Relaxed point defects in La3Si6N11 (P4bm)

Each is one defect in a periodic cell, named by the atoms that it adds and removes. Nearby atoms may have rearranged, and its site needn't be the most stable one. Unless it was free, the lattice is the bulk crystal's, which may come from another functional.

N in place of one La atom (La11N45Si24, charge -1, atomic moments summing to 0.7 μB), loosely relaxed in r2SCAN:
80
Lattice="0 0 9.6999 10.1969 0 0 0 10.1969 0" pbc="T T T"
La 5.111 5.124 0.109
La 8.349 6.914 0.139
La 3.229 8.395 0.14
La 1.796 3.228 0.151
Si 8.95 3.842 0.195
Si 1.173 6.263 0.231
Si 6.307 9.068 0.224
Si 3.981 1.208 0.271
N 10.176 5.078 0.338
N 4.999 10.091 0.427
N 2.385 0.771 0.896
N 9.566 2.403 0.874
N 4.221 2.792 0.923
N 7.487 4.434 0.863
N 2.713 5.836 0.916
N 5.852 7.471 0.873
N 0.73 7.798 0.908
N 7.873 9.301 0.908
Si 9.417 2.122 2.548
Si 7.225 4.297 2.547
Si 2.14 0.798 2.595
Si 4.28 2.983 2.616
Si 2.955 5.897 2.62
Si 5.901 7.24 2.579
Si 0.801 8.059 2.607
Si 8.084 9.369 2.593
N 8.448 0.777 3.106
N 0.827 1.817 3.134
N 5.887 3.332 3.13
N 6.912 5.913 3.108
N 4.291 6.908 3.117
N 1.824 9.379 3.122
N 3.27 4.298 3.176
N 9.398 8.363 3.16
N 8.61 3.504 3.345
N 3.533 1.578 3.42
N 1.582 6.677 3.415
N 6.673 8.621 3.391
La 6.985 1.806 4.774
La 1.828 3.221 4.929
La 5.105 5.117 4.853
La 8.358 6.955 4.899
La 3.246 8.345 4.933
La 0.001 10.191 4.889
Si 9.022 3.898 5
Si 3.927 1.174 5.081
N -0.001 5.095 5.148
Si 1.2 6.28 5.083
Si 6.288 8.985 5.066
N 5.117 10.191 5.18
N 9.464 2.385 5.672
N 7.489 4.337 5.693
N 5.839 7.465 5.746
N 7.826 9.391 5.706
N 2.408 0.739 5.761
N 4.391 2.707 5.77
N 2.725 5.838 5.767
N 0.775 7.807 5.752
Si 9.447 2.139 7.392
Si 4.153 2.9 7.435
Si 7.457 4.412 7.379
Si 8.087 9.366 7.421
Si 2.122 0.787 7.472
Si 2.994 5.928 7.472
Si 5.867 7.263 7.464
Si 0.776 8.032 7.47
N 8.579 0.741 7.819
N 0.883 1.921 7.908
N 9.339 8.261 7.945
N 5.997 3.051 7.981
N 3.441 4.325 7.981
N 6.803 5.844 7.951
N 4.267 6.975 7.992
N 1.737 9.392 7.983
N 8.733 3.59 8.152
N 6.668 8.642 8.232
N 3.542 1.528 8.266
N 1.572 6.641 8.251
N 6.369 2.315 8.872
La 10.081 0.054 9.681

N in place of one La atom (La11N45Si24, charge -3, atomic moments summing to 0.7 μB), loosely relaxed in r2SCAN:
80
Lattice="0 0 9.6999 10.1969 0 0 0 10.1969 0" pbc="T T T"
La 10.063 0.041 0.01
La 5.105 5.097 0.039
La 8.378 6.883 0.109
La 1.877 3.079 0.166
Si 8.962 3.821 0.21
Si 1.199 6.245 0.232
La 3.17 8.596 0.179
Si 6.344 9.034 0.241
N 0.015 5.043 0.329
N 5.078 10.121 0.439
N 2.052 0.71 0.892
N 9.535 2.385 0.922
N 4.227 2.776 0.914
N 7.521 4.478 0.887
N 2.747 5.877 0.908
N 5.863 7.459 0.89
N 0.71 7.773 0.928
N 7.899 9.262 0.939
Si 2.045 0.78 2.566
Si 9.387 2.111 2.593
Si 4.266 2.957 2.597
Si 7.216 4.293 2.557
Si 2.963 5.898 2.604
Si 5.899 7.223 2.591
Si 0.786 8.046 2.626
Si 8.084 9.351 2.625
N 8.412 0.764 3.148
N 5.877 3.311 3.127
N 3.259 4.288 3.146
N 4.288 6.908 3.138
N 0.777 1.809 3.233
N 6.897 5.9 3.151
N 9.39 8.346 3.207
N 1.811 9.356 3.175
N 3.483 1.558 3.371
N 8.583 3.501 3.382
N 1.579 6.661 3.411
N 6.663 8.605 3.401
La 5.085 5.107 4.845
La 10.179 0 4.927
La 6.963 1.837 4.859
La 1.815 3.227 4.944
La 3.232 8.348 4.948
Si 3.902 1.185 5.025
Si 8.996 3.914 5.034
La 8.337 6.951 4.969
Si 1.192 6.287 5.078
Si 6.27 8.992 5.061
N 5.108 0.013 5.155
N 10.174 5.117 5.16
N 9.47 2.41 5.693
N 4.339 2.74 5.672
N 7.462 4.319 5.729
N 7.801 9.387 5.714
N 2.411 0.739 5.753
N 2.719 5.868 5.76
N 5.823 7.478 5.755
N 0.779 7.815 5.751
Si 9.464 2.155 7.409
Si 4.252 2.974 7.36
Si 7.31 4.278 7.445
Si 8.102 9.355 7.42
Si 2.167 0.817 7.474
Si 2.987 5.949 7.475
Si 5.868 7.252 7.474
Si 0.788 8.039 7.47
N 8.66 0.707 7.764
N 0.923 1.953 7.883
N 5.95 3.132 7.918
N 3.406 4.338 7.929
N 6.812 5.843 7.936
N 9.34 8.227 7.914
N 4.257 7.007 7.993
N 1.746 9.414 7.956
N 3.638 1.561 8.189
N 8.7 3.561 8.179
N 6.688 8.632 8.242
N 1.566 6.656 8.25
N 6.229 2.192 8.933
Si 4.738 1.471 9.604

N in place of one La atom (La11N45Si24, charge -5, atomic moments summing to 0.7 μB), loosely relaxed in r2SCAN:
80
Lattice="0 0 9.6999 10.1969 0 0 0 10.1969 0" pbc="T T T"
La 1.872 3.111 0.153
Si 8.935 3.836 0.21
Si 1.154 6.252 0.231
La 8.213 6.971 0.153
La 3.307 8.405 0.178
N 10.166 5.065 0.338
N 4.895 9.992 0.667
N 2.031 0.758 0.891
N 9.537 2.394 0.916
N 4.232 2.772 0.92
N 7.494 4.439 0.916
N 2.705 5.844 0.914
N 5.858 7.127 0.89
N 0.746 7.803 0.914
N 7.872 9.33 0.92
Si 2.032 0.793 2.559
Si 9.371 2.101 2.585
Si 4.262 2.954 2.606
Si 7.2 4.273 2.585
Si 2.966 5.884 2.607
Si 5.893 7.13 2.558
Si 0.786 8.064 2.607
Si 8.053 9.361 2.606
N 8.383 0.768 3.17
N 0.757 1.805 3.244
N 5.867 3.285 3.168
N 3.251 4.278 3.163
N 6.905 5.855 3.244
N 4.276 6.892 3.177
N 9.378 8.351 3.163
N 1.795 9.373 3.178
N 3.46 1.558 3.366
N 8.584 3.485 3.38
N 1.585 6.682 3.399
N 6.657 8.558 3.366
La 10.179 0.011 4.912
La 5.109 5.075 4.912
La 3.25 8.35 4.934
Si 3.895 1.175 5.01
La 6.967 1.87 4.957
La 1.835 3.218 4.99
Si 9.028 3.93 5.006
La 8.319 6.932 4.99
Si 6.275 8.993 5.01
N 5.128 0.029 5.103
N 0.018 5.116 5.118
Si 1.204 6.301 5.057
N 9.499 2.441 5.697
N 4.301 2.71 5.664
N 7.539 4.401 5.697
N 2.722 5.882 5.746
N 0.784 7.819 5.746
N 7.809 9.4 5.663
N 2.421 0.711 5.764
N 5.81 7.519 5.763
Si 9.468 2.188 7.412
Si 4.289 3.021 7.365
Si 7.286 4.369 7.412
Si 8.12 9.387 7.364
Si 2.208 0.803 7.493
Si 2.955 5.9 7.468
Si 5.902 7.306 7.492
Si 0.803 8.052 7.468
N 8.647 0.742 7.714
N 5.841 3.547 7.714
N 0.922 1.912 7.89
N 3.193 4.258 7.9
N 7.01 6.019 7.89
N 9.357 8.29 7.898
N 4.291 6.907 7.963
N 1.81 9.388 7.963
N 3.685 1.557 8.203
N 8.678 3.579 8.173
N 1.556 6.654 8.244
N 6.656 8.782 8.203
N 6.378 1.279 9.388
La 10.126 0.041 9.677
Si 4.675 1.389 9.69
La 5.138 5.023 9.678
Si 6.489 9.772 9.689

N in place of one Si atom (La12N45Si23, charge +1), loosely relaxed in r2SCAN:
80
Lattice="0 0 9.6999 10.1969 0 0 0 10.1969 0" pbc="T T T"
La 6.912 1.822 0.137
Si 3.883 1.158 0.187
Si 9.022 3.927 0.24
Si 6.252 8.991 0.186
N 5.055 10.161 0.311
N 0.097 5.203 0.401
N 2.329 0.804 0.849
N 4.346 2.707 0.847
N 5.897 7.437 0.846
N 7.8 9.453 0.848
N 9.501 2.432 0.891
N 7.527 4.408 0.892
N 0.969 6.071 0.863
N 2.255 5.715 1.031
N 0.618 7.361 1.028
Si 2.124 0.806 2.56
Si 9.415 2.155 2.603
Si 4.31 2.947 2.558
Si 7.245 4.323 2.604
Si 5.9 7.229 2.557
Si 8.043 9.415 2.559
Si 2.913 5.884 2.702
Si 0.782 8.017 2.701
N 4.25 6.916 3.002
N 1.813 9.353 3.004
N 8.372 0.837 3.063
N 0.811 1.796 3.138
N 5.928 3.277 3.061
N 3.303 4.276 3.084
N 6.889 5.917 3.138
N 9.37 8.405 3.083
N 3.527 1.564 3.363
N 8.652 3.561 3.384
N 6.659 8.63 3.362
N 1.557 6.66 3.476
La 10.192 0.02 4.856
La 6.94 1.854 4.902
La 1.848 3.249 4.913
La 5.117 5.091 4.856
La 8.345 6.953 4.915
La 3.256 8.362 4.887
Si 3.913 1.191 5.043
Si 6.286 9.018 5.042
Si 9.014 3.921 5.073
N 5.096 0.003 5.164
N 0.003 5.106 5.241
Si 1.193 6.293 5.151
N 2.382 0.747 5.716
N 9.431 2.383 5.731
N 4.366 2.72 5.716
N 7.477 4.339 5.731
N 2.771 5.849 5.696
N 5.842 7.486 5.713
N 0.746 7.871 5.695
N 7.815 9.473 5.716
Si 2.148 0.807 7.428
Si 9.408 2.171 7.439
Si 4.343 2.965 7.429
Si 7.265 4.315 7.439
Si 2.964 5.933 7.424
Si 5.905 7.253 7.424
Si 0.829 8.063 7.424
Si 8.061 9.446 7.429
N 0.818 1.825 7.931
N 3.351 4.311 7.936
N 6.923 5.924 7.931
N 9.405 8.453 7.937
N 8.369 0.87 7.975
N 5.963 3.277 7.975
N 4.324 6.9 7.993
N 1.798 9.422 7.993
N 1.638 6.739 8.108
N 3.536 1.586 8.211
N 8.722 3.628 8.25
N 6.68 8.641 8.21
La 1.888 3.287 9.627
La 8.385 6.995 9.63
La 10.191 0.068 9.661
La 5.17 5.094 9.661
La 3.079 8.188 9.69

N in place of one Si atom (La12N45Si23, charge -3), loosely relaxed in r2SCAN:
80
Lattice="0 0 9.6999 10.1969 0 0 0 10.1969 0" pbc="T T T"
La 6.914 1.807 0.09
La 1.886 3.678 0.058
La 2.977 8.009 0.06
Si 3.854 1.17 0.2
Si 6.253 8.983 0.21
Si 8.96 3.934 0.291
N 5.062 10.177 0.348
N 10.173 5.123 0.534
N 2.308 0.82 0.86
N 9.396 2.358 0.887
N 4.36 2.701 0.883
N 7.395 4.257 0.92
N 3.061 5.756 0.895
N 5.928 7.433 0.88
N 0.613 7.594 0.942
N 7.801 9.486 0.867
N 10.036 6.282 1.391
Si 2.103 0.806 2.556
Si 9.382 2.122 2.592
Si 4.299 2.948 2.588
Si 7.211 4.271 2.621
Si 3.069 5.872 2.568
Si 5.944 7.204 2.583
Si 0.777 7.998 2.612
Si 8.072 9.406 2.572
N 1.81 9.368 3.034
N 8.354 0.821 3.121
N 0.786 1.799 3.139
N 5.903 3.252 3.157
N 3.299 4.254 3.172
N 6.916 5.875 3.159
N 4.357 6.905 3.175
N 9.397 8.448 3.182
N 3.507 1.553 3.369
N 8.624 3.515 3.389
N 1.689 6.692 3.39
N 6.695 8.613 3.364
La 0.014 -0.001 4.858
La 1.88 3.255 4.932
La 5.11 5.102 4.883
La 8.386 6.969 4.885
La 3.261 8.327 4.856
Si 3.908 1.175 5.034
La 6.958 1.852 4.971
Si 9.037 3.915 5.043
Si 1.24 6.285 5.019
Si 6.3 9.018 5.022
N 0.031 5.106 5.132
N 5.104 10.195 5.124
N 0.782 7.84 5.628
N 2.385 0.763 5.725
N 9.459 2.401 5.742
N 4.372 2.69 5.71
N 7.517 4.34 5.72
N 2.775 5.819 5.652
N 5.9 7.496 5.706
N 7.799 9.517 5.701
Si 2.145 0.823 7.447
Si 4.332 2.944 7.422
Si 7.268 4.304 7.426
Si 2.963 5.926 7.376
Si 5.912 7.259 7.413
Si 0.844 8.045 7.363
Si 8.057 9.45 7.406
Si 9.431 2.179 7.457
N 9.406 8.451 7.801
N 8.387 0.86 7.945
N 0.84 1.865 7.946
N 5.968 3.241 7.901
N 3.345 4.298 7.867
N 6.924 5.918 7.872
N 4.312 6.917 7.9
N 1.778 9.417 7.939
N 1.602 6.685 8.035
N 3.571 1.555 8.202
N 6.666 8.667 8.203
N 8.677 3.587 8.261
La 8.526 6.988 9.573
La 0.015 0.051 9.658
La 5.161 5.118 9.662

N in place of one Si atom (La12N45Si23, charge -5), loosely relaxed in r2SCAN:
80
Lattice="0 0 9.6999 10.1969 0 0 0 10.1969 0" pbc="T T T"
Si 3.866 1.189 0.219
Si 6.286 8.969 0.218
La 1.802 3.825 0.298
Si 8.951 3.859 0.302
La 8.936 6.901 0.298
N 5.058 10.161 0.335
N 2.343 0.825 0.912
N 9.282 2.246 0.898
N 4.406 2.706 0.894
N 7.34 4.196 0.897
N 3.102 5.881 0.905
N 5.914 7.448 0.91
N 0.778 8.197 0.909
N 7.802 9.506 0.895
N 10.044 4.944 1.289
Si 2.114 0.85 2.599
Si 9.348 2.098 2.6
Si 4.302 2.984 2.586
Si 7.191 4.257 2.599
Si 3.078 5.951 2.573
Si 5.945 7.219 2.598
Si 0.852 8.181 2.577
Si 8.081 9.404 2.586
N 0.775 1.845 3.126
N 3.28 4.3 3.135
N 6.938 5.881 3.127
N 9.396 8.381 3.135
N 8.378 0.783 3.213
N 5.878 3.283 3.209
N 4.368 6.946 3.241
N 1.844 9.471 3.245
N 1.659 6.76 3.333
N 3.513 1.61 3.386
N 8.565 3.474 3.402
N 6.705 8.616 3.386
La 0.02 0.02 4.891
La 1.865 3.281 4.939
La 5.111 5.119 4.889
La 8.374 6.964 4.938
Si 3.911 1.213 5.041
La 6.961 1.87 4.999
Si 9.016 3.923 5.022
Si 1.211 6.315 4.962
La 3.246 8.35 4.992
Si 6.307 9.014 5.041
N 5.108 0.014 5.143
N 0.013 5.117 5.066
N 2.728 5.829 5.634
N 0.723 7.833 5.634
N 2.386 0.826 5.72
N 9.456 2.416 5.719
N 4.341 2.732 5.719
N 7.508 4.362 5.719
N 5.915 7.489 5.718
N 7.827 9.441 5.718
Si 2.128 0.886 7.438
Si 9.397 2.158 7.435
Si 4.255 2.989 7.436
Si 7.248 4.304 7.435
Si 2.956 5.93 7.374
Si 5.976 7.233 7.437
Si 0.827 8.064 7.372
Si 8.08 9.361 7.437
N 4.36 6.869 7.848
N 1.765 9.467 7.847
N 8.409 0.785 7.867
N 0.822 1.909 7.918
N 5.876 3.316 7.869
N 3.259 4.313 7.887
N 7 5.927 7.913
N 9.406 8.365 7.886
N 1.679 6.786 8.036
N 3.571 1.559 8.209
N 8.474 3.383 8.242
N 6.649 8.675 8.206
N 10.073 4.975 9.381
La 0.047 0.094 9.659
La 6.9 1.807 9.658
La 5.192 5.149 9.653
La 3.022 8.126 9.693

N in place of one Si atom (La12N45Si23, charge +2, atomic moments summing to 0.7 μB), loosely relaxed in r2SCAN:
80
Lattice="0 0 9.6999 10.1969 0 0 0 10.1969 0" pbc="T T T"
La 6.926 1.838 0.135
Si 3.891 1.163 0.178
Si 9.025 3.931 0.223
La 3.132 8.238 0.159
Si 6.255 8.996 0.178
N 0.113 5.217 0.317
N 5.039 10.144 0.308
N 2.349 0.774 0.847
N 4.353 2.7 0.846
N 0.975 6.077 0.818
N 5.867 7.453 0.847
N 7.792 9.46 0.845
N 9.513 2.444 0.888
N 7.539 4.421 0.889
N 2.254 5.715 1.012
N 0.615 7.357 1.011
Si 2.134 0.797 2.559
Si 9.42 2.161 2.6
Si 4.316 2.939 2.557
Si 7.255 4.327 2.601
Si 5.891 7.238 2.559
Si 8.033 9.42 2.556
Si 2.903 5.875 2.692
Si 0.772 8.006 2.692
N 4.232 6.925 2.978
N 1.824 9.334 2.978
N 8.372 0.842 3.053
N 0.818 1.789 3.124
N 5.936 3.28 3.051
N 3.302 4.269 3.069
N 6.883 5.923 3.125
N 9.363 8.406 3.067
N 3.533 1.556 3.364
N 8.664 3.57 3.387
N 6.65 8.637 3.364
N 1.542 6.645 3.47
La 10.186 0.023 4.833
La 5.121 5.085 4.834
La 6.94 1.853 4.892
La 1.849 3.244 4.904
La 8.341 6.951 4.903
La 3.259 8.368 4.887
Si 3.914 1.191 5.049
Si 6.284 9.018 5.049
Si 9.017 3.923 5.083
Si 1.193 6.296 5.149
N 5.102 0.009 5.174
N 0.008 5.109 5.271
N 2.381 0.734 5.714
N 9.434 2.378 5.729
N 4.355 2.728 5.716
N 7.474 4.342 5.73
N 2.774 5.848 5.695
N 5.828 7.484 5.714
N 0.745 7.876 5.696
N 7.821 9.46 5.715
Si 2.158 0.796 7.425
Si 9.409 2.157 7.437
Si 4.341 2.961 7.429
Si 7.252 4.316 7.438
Si 3.017 5.906 7.403
Si 5.89 7.26 7.425
Si 0.803 8.12 7.404
Si 8.054 9.444 7.428
N 0.819 1.796 7.938
N 6.892 5.923 7.939
N 8.377 0.858 7.986
N 5.952 3.284 7.985
N 3.341 4.309 7.951
N 4.298 6.912 8.014
N 9.403 8.445 7.951
N 1.81 9.4 8.014
N 1.708 6.81 8.118
N 3.536 1.585 8.208
N 8.71 3.615 8.241
N 6.678 8.64 8.208
La 10.183 0.06 9.694
La 1.876 3.256 9.681
La 5.159 5.084 9.692
La 8.351 6.98 9.683

N in place of one Si atom (La12N45Si23, charge -2, atomic moments summing to 0.7 μB), loosely relaxed in r2SCAN:
80
Lattice="0 0 9.6999 10.1969 0 0 0 10.1969 0" pbc="T T T"
La 8.366 6.926 0.02
La 6.951 1.853 0.127
La 5.07 5.083 0.051
Si 1.2 6.247 0.103
La 0.001 10.167 0.068
Si 9.01 3.915 0.175
N 0.078 5.011 0.239
Si 6.332 8.989 0.185
N 5.192 0.002 0.273
Si 3.946 1.107 0.267
La 1.807 3.148 0.496
N 2.713 5.896 0.844
N 0.612 7.707 0.792
N 9.398 2.407 0.896
N 4.323 2.634 0.95
N 7.536 4.461 0.886
N 5.873 7.479 0.872
N 7.845 9.41 0.882
N 2.474 0.417 0.963
N 2.638 9.716 2.01
Si 2.951 5.896 2.543
Si 0.63 7.942 2.48
Si 9.373 2.259 2.617
Si 7.264 4.446 2.59
Si 5.905 7.289 2.589
Si 8.011 9.422 2.599
Si 4.348 2.934 2.653
N 1.486 9.451 2.745
N 8.349 0.864 3.043
N 5.928 3.479 3.043
N 3.264 4.281 3.017
N 6.965 6.039 3.139
N 4.286 6.894 3.062
N 9.29 8.341 3.112
N 0.726 2.112 3.197
N 1.539 6.658 3.327
N 8.564 3.618 3.418
N 6.561 8.743 3.395
N 3.937 1.607 3.57
La 3.227 8.588 4.472
La 0.073 0.178 4.633
La 6.833 1.891 4.752
La 1.867 3.251 4.816
La 5.077 5.152 4.861
La 8.381 7.012 4.999
Si 8.985 3.931 5.108
Si 1.221 6.322 5.052
Si 6.268 9.041 5.14
Si 3.962 1.263 5.201
N 10.156 5.174 5.217
N 5.049 10.156 5.437
N 2.741 5.842 5.697
N 5.927 7.452 5.729
N 0.858 7.905 5.651
N 7.83 9.494 5.717
N 2.36 0.845 5.773
N 9.403 2.388 5.773
N 7.415 4.304 5.766
N 4.366 2.789 5.906
Si 2.965 5.864 7.413
Si 5.927 7.195 7.431
Si 0.822 8.116 7.369
Si 8.085 9.412 7.419
Si 2.079 0.853 7.485
Si 9.375 2.118 7.477
Si 7.179 4.263 7.477
Si 4.232 2.997 7.591
N 4.329 6.83 7.923
N 9.385 8.346 7.87
N 8.377 0.793 8.03
N 6.932 5.89 7.969
N 1.772 9.426 7.972
N 0.768 1.83 8.08
N 5.861 3.309 8.115
N 3.213 4.3 8.086
N 8.571 3.502 8.246
N 1.59 6.704 8.16
N 6.704 8.588 8.221
N 3.456 1.565 8.354
La 3.294 8.323 9.598

N in place of one Si atom (La12N45Si23, charge -4, atomic moments summing to 0.7 μB), loosely relaxed in r2SCAN:
80
Lattice="0 0 9.6999 10.1969 0 0 0 10.1969 0" pbc="T T T"
La 3.011 8.101 0.014
N 10.028 4.936 0.131
Si 3.851 1.174 0.217
Si 8.844 3.751 0.153
Si 6.27 8.953 0.218
La 1.881 3.763 0.301
La 8.857 6.987 0.301
N 5.045 10.146 0.35
N 2.326 0.842 0.907
N 9.298 2.277 0.893
N 4.411 2.691 0.887
N 7.369 4.203 0.892
N 3.117 5.861 0.895
N 5.939 7.428 0.908
N 0.762 8.223 0.893
N 7.786 9.513 0.888
N 0.182 5.287 1.431
Si 2.111 0.848 2.6
Si 9.349 2.105 2.595
Si 4.307 2.977 2.584
Si 7.198 4.256 2.595
Si 3.074 5.948 2.565
Si 5.942 7.214 2.6
Si 0.846 8.178 2.564
Si 8.072 9.41 2.585
N 0.773 1.845 3.115
N 3.277 4.292 3.12
N 6.942 5.877 3.115
N 9.389 8.383 3.12
N 8.372 0.794 3.19
N 5.887 3.28 3.191
N 4.366 6.937 3.234
N 1.836 9.469 3.235
N 1.674 6.777 3.342
N 3.513 1.606 3.38
N 8.585 3.492 3.374
N 6.701 8.616 3.38
La 0.013 0.012 4.882
La 1.859 3.283 4.923
La 5.101 5.127 4.88
La 8.375 6.967 4.924
Si 3.912 1.209 5.036
La 6.962 1.862 4.988
Si 9.019 3.926 5.002
Si 1.211 6.315 4.963
La 3.252 8.349 4.981
Si 6.305 9.014 5.037
N 5.116 0.021 5.141
N 0.012 5.118 5.056
N 2.723 5.818 5.644
N 0.717 7.828 5.643
N 2.389 0.809 5.714
N 9.454 2.413 5.696
N 4.339 2.73 5.717
N 7.505 4.36 5.695
N 5.904 7.492 5.715
N 7.825 9.443 5.719
Si 2.138 0.852 7.429
Si 9.415 2.141 7.399
Si 4.273 2.975 7.435
Si 7.234 4.322 7.398
Si 2.935 5.915 7.386
Si 5.946 7.241 7.43
Si 0.812 8.038 7.385
Si 8.069 9.378 7.437
N 8.375 0.822 7.869
N 0.826 1.884 7.901
N 5.914 3.282 7.869
N 3.279 4.299 7.907
N 6.978 5.929 7.902
N 4.327 6.885 7.851
N 9.394 8.384 7.907
N 1.783 9.43 7.853
N 1.61 6.714 8.057
N 3.572 1.547 8.208
N 8.563 3.47 8.175
N 6.641 8.675 8.208
La 0.04 0.097 9.642
La 5.185 5.155 9.642
La 6.836 1.734 9.667

La in place of one N atom (La13N43Si24, charge +2), loosely relaxed in r2SCAN:
80
Lattice="0 0 9.6999 10.1969 0 0 0 10.1969 0" pbc="T T T"
La 0.028 -0.001 0.024
La 6.966 1.863 0.073
La 1.808 3.262 0.1
La 8.396 6.9 0.056
Si 3.887 1.091 0.164
Si 9.007 3.911 0.245
Si 1.193 6.284 0.211
Si 6.387 8.992 0.157
N 5.292 0.066 0.343
N 0.01 5.097 0.368
N 4.245 2.68 0.845
N 2.762 5.922 0.845
N 0.733 7.829 0.802
N 7.918 9.361 0.849
N 9.44 2.389 0.925
N 7.463 4.361 0.884
N 5.834 7.516 0.885
Si 1.848 1.139 2.375
Si 4.222 3.018 2.545
Si 0.83 8.144 2.507
La 4.351 9.603 2.547
Si 9.323 2.172 2.636
Si 7.186 4.279 2.584
Si 2.982 5.993 2.574
Si 5.954 7.159 2.577
Si 8.113 9.393 2.562
N 1.821 9.572 2.77
N 8.317 0.817 3.078
N 5.845 3.279 3.063
N 3.272 4.367 3.087
N 6.917 5.885 3.131
N 4.3 7.044 3.119
N 9.428 8.414 3.114
N 3.428 1.612 3.313
N 1.586 6.767 3.313
N 6.678 8.627 3.33
N 0.663 1.942 3.36
N 8.524 3.518 3.416
La 0.008 0.04 4.822
La 5.081 5.099 4.833
La 6.936 1.895 4.937
Si 1.185 6.326 4.948
La 8.392 6.952 4.921
N 5.012 10.146 4.915
Si 3.836 1.218 5.001
La 1.798 3.306 5.023
Si 6.31 9.008 5.017
Si 8.984 3.932 5.058
N 10.181 5.129 5.081
La 3.283 8.333 5.621
N 2.376 0.712 5.722
N 4.365 2.679 5.704
N 7.467 4.386 5.747
N 2.668 5.818 5.689
N 5.871 7.506 5.718
N 0.744 7.813 5.703
N 7.778 9.526 5.711
N 9.411 2.414 5.77
Si 2.12 0.789 7.424
Si 4.325 2.909 7.419
Si 2.905 5.795 7.395
Si 5.927 7.206 7.413
Si 0.723 8.009 7.412
Si 8.05 9.418 7.417
Si 9.394 2.14 7.464
Si 7.236 4.289 7.452
N 4.235 6.919 7.769
N 1.831 9.321 7.843
N 5.924 3.247 7.943
N 3.29 4.225 7.915
N 9.332 8.347 7.903
N 8.403 0.802 7.986
N 0.823 1.791 7.967
N 6.87 5.89 7.984
N 3.561 1.479 8.179
N 1.55 6.626 8.2
N 6.643 8.625 8.186
N 8.637 3.538 8.262
La 3.258 8.285 9.532
La 5.094 5.039 9.676

La in place of one N atom (La13N43Si24, charge +4), loosely relaxed in r2SCAN:
80
Lattice="0 0 9.6999 10.1969 0 0 0 10.1969 0" pbc="T T T"
La 1.785 3.309 0.08
La 8.359 6.909 0.072
Si 6.315 9.006 0.145
Si 3.885 1.232 0.185
Si 8.991 3.914 0.196
Si 1.175 6.295 0.223
N 5.103 0.036 0.364
N 10.193 5.097 0.353
N 9.408 2.367 0.843
N 0.754 7.854 0.818
N 4.256 2.753 0.873
N 7.452 4.341 0.855
N 2.743 5.914 0.86
N 5.788 7.548 0.905
N 7.819 9.437 0.851
Si 0.833 8.099 2.53
Si 2.051 0.939 2.559
Si 9.337 2.152 2.551
Si 4.279 3.046 2.578
Si 7.225 4.261 2.566
Si 2.988 5.986 2.589
Si 5.964 7.13 2.583
Si 8.108 9.402 2.561
La 4.48 9.567 2.605
N 1.91 9.462 2.917
N 0.786 1.926 3.037
N 8.374 0.812 3.092
N 5.895 3.263 3.085
N 3.306 4.366 3.112
N 6.947 5.87 3.104
N 4.312 7.037 3.14
N 9.431 8.423 3.087
N 1.586 6.736 3.339
N 3.509 1.602 3.35
N 8.591 3.508 3.373
N 6.685 8.612 3.353
La 10.188 0.007 4.832
La 6.975 1.884 4.935
La 5.101 5.103 4.857
La 8.393 6.925 4.927
La 1.821 3.338 4.96
Si 9.005 3.918 5.031
Si 1.174 6.314 4.975
N 5.047 10.153 4.963
Si 3.87 1.215 5.065
N 10.187 5.116 5.092
Si 6.325 8.991 5.053
La 3.266 8.306 5.576
N 2.371 0.733 5.722
N 9.477 2.395 5.714
N 4.346 2.699 5.732
N 7.478 4.36 5.718
N 2.664 5.807 5.705
N 5.859 7.491 5.721
N 0.712 7.811 5.714
N 7.81 9.489 5.707
Si 2.089 0.801 7.424
Si 9.399 2.154 7.427
Si 4.292 2.947 7.436
Si 7.232 4.311 7.425
Si 2.881 5.805 7.409
Si 5.905 7.215 7.415
Si 0.7 8.014 7.424
Si 8.03 9.42 7.415
N 4.22 6.913 7.795
N 8.378 0.823 7.937
N 5.895 3.297 7.94
N 1.794 9.343 7.861
N 0.803 1.799 7.989
N 3.239 4.234 7.954
N 6.883 5.916 7.968
N 9.315 8.372 7.951
N 3.51 1.514 8.222
N 8.625 3.546 8.215
N 1.528 6.638 8.212
N 6.597 8.662 8.182
La 3.212 8.26 9.502
La 6.957 1.881 9.698
La 5.079 5.081 9.671
La 10.106 10.181 9.658
